Relaxed structures from a DFT study of the aqueous cleavage of the Si-O bond of SiF3-OSiF3 (a cluster model of SiO2) by water; 3 further explicit waters

They can include metastable forms and fragments. Learned potentials proposed many of the starting structures.

The reactants' complex (6 F, 8 H, 5 O and 2 Si atoms, singlet), relaxed in B3LYP-D4 in a continuum of water:
21
pbc="F F F"
F 0.011 -2.383 1.335
Si 0.834 -2.152 0.009
F 1.681 -0.825 0.113
F 1.884 -3.335 -0.065
O -0.063 -2.227 -1.312
Si -1.277 -1.662 -2.19
F -2.676 -1.709 -1.461
F -1.016 -0.235 -2.811
F -1.421 -2.636 -3.434
O -0.015 0.75 2.594
O -1.025 0.032 0.052
O 0.233 2.205 -0.931
O 1.499 2.739 1.442
H -0.393 0.4 1.756
H 0.47 0.006 2.982
H -1.964 0.213 0.203
H 2.435 2.489 1.424
H -0.317 2.963 -1.179
H -0.65 0.864 -0.345
H 1.047 2.012 1.939
H 0.725 2.491 -0.12

The products' complex (6 F, 8 H, 5 O and 2 Si atoms, singlet), relaxed in B3LYP-D4 in a continuum of water:
21
pbc="F F F"
F 0.951 -1.979 -1.658
Si 0.934 -0.589 -2.423
F -0.353 -0.559 -3.352
F 2.18 -0.666 -3.409
O 1.116 0.693 -1.497
Si -1.999 0.581 0.356
F -2.664 1.797 1.332
F -1.326 -0.633 -0.608
F -3.47 0.286 -0.291
O -1.516 -0.291 1.715
O 0.705 -1.508 1.807
O 2.406 0.123 0.956
O -0.977 1.678 -0.4
H -0.223 -1.049 1.762
H -1.731 0.116 2.569
H 1.427 -0.823 1.453
H 0.692 -2.273 1.203
H 2.488 0.891 1.543
H 2.063 0.47 0.104
H 0.304 1.14 -1.073
H -1.008 2.595 -0.087

An intermediate (6 F, 8 H, 5 O and 2 Si atoms, singlet), relaxed in B3LYP-D4 in a continuum of water:
21
pbc="F F F"
F 0.555 1.631 -3.306
Si 0.981 1.231 -1.825
F 1.316 2.605 -1.098
F 2.368 0.466 -1.971
O -0.076 0.343 -1.086
Si -1.659 0.412 -0.406
F -1.929 1.986 -0.896
F -2.386 -0.247 -1.75
F -3.058 0.337 0.506
O -0.833 1.076 1.156
O 1.618 0.395 1.476
O 1.202 -2.113 0.384
O -1.305 -1.332 0.223
H 0.138 0.812 1.352
H -1.348 1.017 1.977
H 1.629 -0.542 1.172
H 1.947 0.382 2.388
H 1.353 -2.933 0.883
H 1.614 -2.257 -0.484
H -1.775 -1.615 1.025
H -0.35 -1.652 0.28

An intermediate (6 F, 8 H, 5 O and 2 Si atoms, singlet), relaxed in B3LYP-D4 in a continuum of water:
21
pbc="F F F"
F 1.248 -1.228 -2.02
Si 1.563 0.286 -1.664
F 0.775 1.177 -2.714
F 3.103 0.512 -1.98
O 1.155 0.68 -0.19
Si 1.402 0.144 1.384
F 2.73 -0.794 0.882
F 0.089 1.101 1.892
F 2.389 1.031 2.331
O 0.601 -1.205 1.952
O -1.701 2.068 0.104
O -1.677 -1.836 0.557
O -1.82 -0.069 -1.209
H -1.021 1.84 0.778
H 1.12 -2.022 1.891
H -1.32 2.798 -0.411
H -1.799 0.854 -0.703
H -0.879 -1.639 1.11
H -1.519 -2.715 0.176
H -2.667 -0.142 -1.682
H -1.772 -0.838 -0.484

An intermediate (6 F, 8 H, 5 O and 2 Si atoms, singlet), relaxed in B3LYP-D4 in a continuum of water:
21
pbc="F F F"
F -0.406 4.289 -2.12
Si -0.844 2.811 -2.496
F -1.222 2.837 -4.036
F -2.189 2.516 -1.708
O 0.282 1.725 -2.241
Si 1.167 1.132 -0.948
F 0.446 2.24 0.101
F 2.625 1.795 -0.666
F 1.853 -0.046 -1.91
O 0.654 -2.594 -0.107
O -0.912 -0.014 2.071
O 0.545 -0.103 0.044
O -0.825 -2.766 2.219
H 0.161 -2.801 0.725
H 1.543 -2.966 0.012
H -0.501 0.397 2.848
H -0.943 -0.983 2.263
H -0.048 0.043 0.898
H 0.669 -1.134 -0.106
H -1.676 -3.232 2.165
H -0.38 -3.146 2.994
